Relaxed surfaces of CaTiO3 (I4/mcm)

Miller indices refer to the conventional cell with roughly a = 5.4 Å, c = 7.8 Å. A slab's termination, or an adsorbate's site, needn't be the most stable one. Unless it was free, the lattice is the bulk crystal's, which may come from another functional.

A (100) slab (8 Ca, 24 O and 8 Ti atoms), relaxed in r2SCAN with the first 16 atoms held:
40
Lattice="5.3619 0 0 0 7.7776 0 0 0 25.1162" pbc="T T F"
Ti 2.681 0 11.218
Ca 0 1.944 11.218
O 2.681 1.944 11.218
Ti 2.681 3.889 11.218
Ca 0 5.833 11.218
O 2.681 5.833 11.218
O 4.335 0 12.244
O 1.027 3.889 12.244
O 1.654 0 12.872
O 3.708 3.889 12.872
Ti 0 0 13.899
O 0 1.944 13.899
Ca 2.681 1.944 13.899
Ti 0 3.889 13.899
O 0 5.833 13.899
Ca 2.681 5.833 13.899
O 1.645 0 7.609
O 3.717 3.889 7.609
Ca 2.681 1.944 8.532
Ca 2.681 5.833 8.532
Ti 0.204 0 8.62
O 0 1.944 8.58
Ti 5.158 3.889 8.62
O 0 5.833 8.58
O 3.658 0 9.526
O 1.704 3.889 9.526
O 0.987 0 10.267
O 4.375 3.889 10.267
O 3.668 0 14.849
O 1.694 3.889 14.849
O 0.977 0 15.59
O 4.385 3.889 15.59
Ti 2.885 0 16.496
O 2.681 1.944 16.536
Ti 2.477 3.889 16.496
O 2.681 5.833 16.536
Ca 0 1.944 16.584
Ca 0 5.833 16.584
O 4.325 0 17.507
O 1.036 3.889 17.507

A (112) slab (8 Ca, 24 O and 8 Ti atoms), relaxed in r2SCAN with the first 16 atoms held:
40
Lattice="5.4312 0 0 0 7.5828 0 0 0 25.8789" pbc="T T F"
O 3.094 5.687 11.264
Ti 2.784 0 11.582
Ca 0.069 1.896 11.582
Ti 2.784 3.791 11.582
Ca 0.069 5.687 11.582
O 2.475 1.896 11.9
O 4.177 0 12.939
O 4.177 3.791 12.939
O 1.461 4.235 12.939
O 1.461 7.139 12.939
O 0.447 1.896 13.979
Ti 0.138 0 14.297
Ca 2.853 1.896 14.297
Ti 0.138 3.791 14.297
Ca 2.853 5.687 14.297
O 5.259 5.687 14.615
O 1.82 3.863 7.927
O 1.82 7.511 7.927
O 5.325 1.896 8.431
Ca 2.948 1.896 8.67
O 5.194 5.687 8.696
Ti 0.311 0.013 8.808
Ti 0.311 3.779 8.808
Ca 2.917 5.687 8.947
O 3.85 0.277 10.042
O 3.85 3.515 10.042
O 1.085 0.004 10.45
O 1.085 3.787 10.45
O 4.024 0.378 15.51
O 4.024 3.413 15.51
O 1.325 0.044 15.781
O 1.325 3.748 15.781
Ca 0.364 5.687 16.949
Ca 0.312 1.896 16.967
Ti 3.186 0.063 17.093
Ti 3.186 3.729 17.093
O 2.77 5.687 17.07
O 2.593 1.896 17.479
O 4.69 3.817 17.97
O 4.69 7.557 17.97

A (211) slab (10 Ca, 30 O and 10 Ti atoms), relaxed in r2SCAN with the first 17 atoms held:
50
Lattice="5.4312 0 0 -2.509 8.9834 0 0 0 26.4774" pbc="T T F"
Ti 2.922 7.383 11.52
Ca 2.853 4.122 12.093
O -1.117 8.614 12.093
O -0.172 4.41 12.227
O 1.599 8.427 12.495
Ti 2.784 0.861 12.666
O 1.461 2.279 12.836
O 3.232 6.295 13.105
O 4.177 2.091 13.239
Ca 0.207 6.583 13.239
Ti 0.138 3.322 13.812
Ca 0.069 0.061 14.384
O 1.53 4.553 14.384
O 2.475 0.349 14.519
O -1.186 4.365 14.787
Ti 2.922 5.783 14.957
O 1.599 7.201 15.128
O 2.912 7.62 7.38
O 2.497 3.577 7.62
Ca 0.226 3.487 7.701
O 4.419 1.623 8.15
Ti 0.091 0.126 8.253
O 1.748 0.865 8.549
O 0.381 5.532 8.547
Ca 2.764 5.729 8.618
Ti 2.837 2.494 9.022
O 4.021 3.801 9.835
O 1.261 3.381 9.961
Ca 0.228 8.243 10.002
O 2.568 8.554 9.953
Ti 0.105 4.971 10.269
O -1.196 6.44 10.506
O 3.101 1.421 10.832
O 1.557 6.124 10.934
Ca 0.003 1.758 11.045
O 0.526 2.236 15.448
Ca 2.941 2.437 15.477
O -1.138 6.948 15.604
Ti 0.3 8.228 16.318
Ca 0.2 5.031 16.611
O 4.129 0.594 16.673
O 2.536 5.148 16.778
O 1.275 0.213 17.213
Ti 0.214 1.727 17.164
O 4.271 3.152 17.485
O 0.624 7.098 17.652
Ca 2.95 7.201 17.877
O 1.37 2.961 18.035
Ti 2.876 4.063 18.239
O 3.251 5.393 19.274

A (110) slab (6 Ca, 18 O and 6 Ti atoms), relaxed in r2SCAN with the first 10 atoms held:
30
Lattice="5.4312 0 0 -0.1377 5.4294 0 0 0 24.9423" pbc="T T F"
O 1.323 1.357 11.301
Ti 0 0 11.745
O 4.039 1.357 11.745
Ti 2.647 2.715 11.745
O 1.255 4.072 11.745
O 3.97 4.072 12.189
Ca 2.716 0 13.641
O 0.31 0.318 13.641
O 2.337 2.397 13.641
Ca -0.069 2.715 13.641
O 3.97 4.072 7.502
Ti 2.706 2.776 8.045
Ti 5.234 5.368 8.045
O 4.039 1.357 8.078
O 1.255 4.072 8.078
O 1.323 1.357 8.2
Ca 2.674 0.041 9.677
Ca -0.027 2.674 9.677
O 2.969 3.045 9.832
O 4.971 5.099 9.832
O 3.97 4.072 15.184
O 4.039 1.357 15.538
O 1.255 4.072 15.538
Ti 0.019 0.019 15.597
Ti 2.628 2.695 15.597
O 1.323 1.357 16.027
Ca 5.224 2.849 17.166
Ca 2.716 5.295 17.166
O 2.925 3 17.441
O 5.015 5.144 17.441

A (310) slab (14 Ca, 42 O and 14 Ti atoms), relaxed in r2SCAN with the first 28 atoms held:
70
Lattice="7.7776 0 0 -3.8888 8.4779 0 0 0 26.889" pbc="T T F"
O 0 4.888 11.298
O 0 2.146 11.55
O -1.944 6.782 11.749
Ti 0 6.782 11.749
O 1.944 6.782 11.749
Ti 3.889 6.782 11.749
O 3.889 2.94 11.947
O 3.889 0.198 12.2
Ca -1.944 4.239 12.597
Ca 1.944 4.239 12.597
O 3.889 8.279 12.994
O 3.889 5.538 13.246
Ti 0 1.696 13.445
O 1.944 1.696 13.445
Ti 3.889 1.696 13.445
O 5.833 1.696 13.445
O 0 6.331 13.643
O 0 3.59 13.895
Ca -1.944 7.63 14.292
Ca 1.944 7.63 14.292
O 3.889 3.193 14.689
O 3.889 0.451 14.942
O -1.944 5.087 15.14
Ti 0 5.087 15.14
O 1.944 5.087 15.14
Ti 3.889 5.087 15.14
O 0 1.245 15.339
O 3.889 6.981 15.591
O 4.635 0.632 7.108
Ca 5.607 2.583 7.6
O 2.944 7.248 7.902
O -1.993 8.064 8.128
O 4.151 4.094 8.289
Ti 3.676 0.089 8.433
O -0.217 4.519 8.523
Ti -3.782 8.453 8.519
O -0.432 1.739 8.719
Ca 1.855 5.675 9.048
Ca -1.977 5.791 9.237
O 3.85 1.507 9.57
O 0.174 7.205 9.679
Ti -0.066 3.411 9.942
Ti 3.83 3.481 9.962
O 1.895 3.388 10.056
O 5.796 3.376 10.237
O 3.997 8.111 10.31
O 3.823 5.341 10.514
Ca 5.833 0.984 11.009
Ca 1.958 1.024 11.088
Ca 5.819 2.367 15.801
Ca 1.944 2.407 15.88
O 0.066 6.528 16.375
O -0.108 3.758 16.579
O 1.981 0.015 16.652
O 5.882 0.004 16.833
Ti 0.058 8.388 16.927
Ti -3.823 8.458 16.947
O 3.715 4.664 17.21
O 3.927 1.884 17.319
Ca -1.912 6.078 17.652
Ca 2.034 6.194 17.841
O 0.432 1.652 18.17
Ti -0.106 3.416 18.37
O 4.105 7.35 18.366
Ti 4.102 3.302 18.456
O -0.262 7.775 18.6
O 5.881 3.805 18.761
O 0.945 4.621 18.987
Ca 2.171 0.808 19.289
O 3.142 2.759 19.781
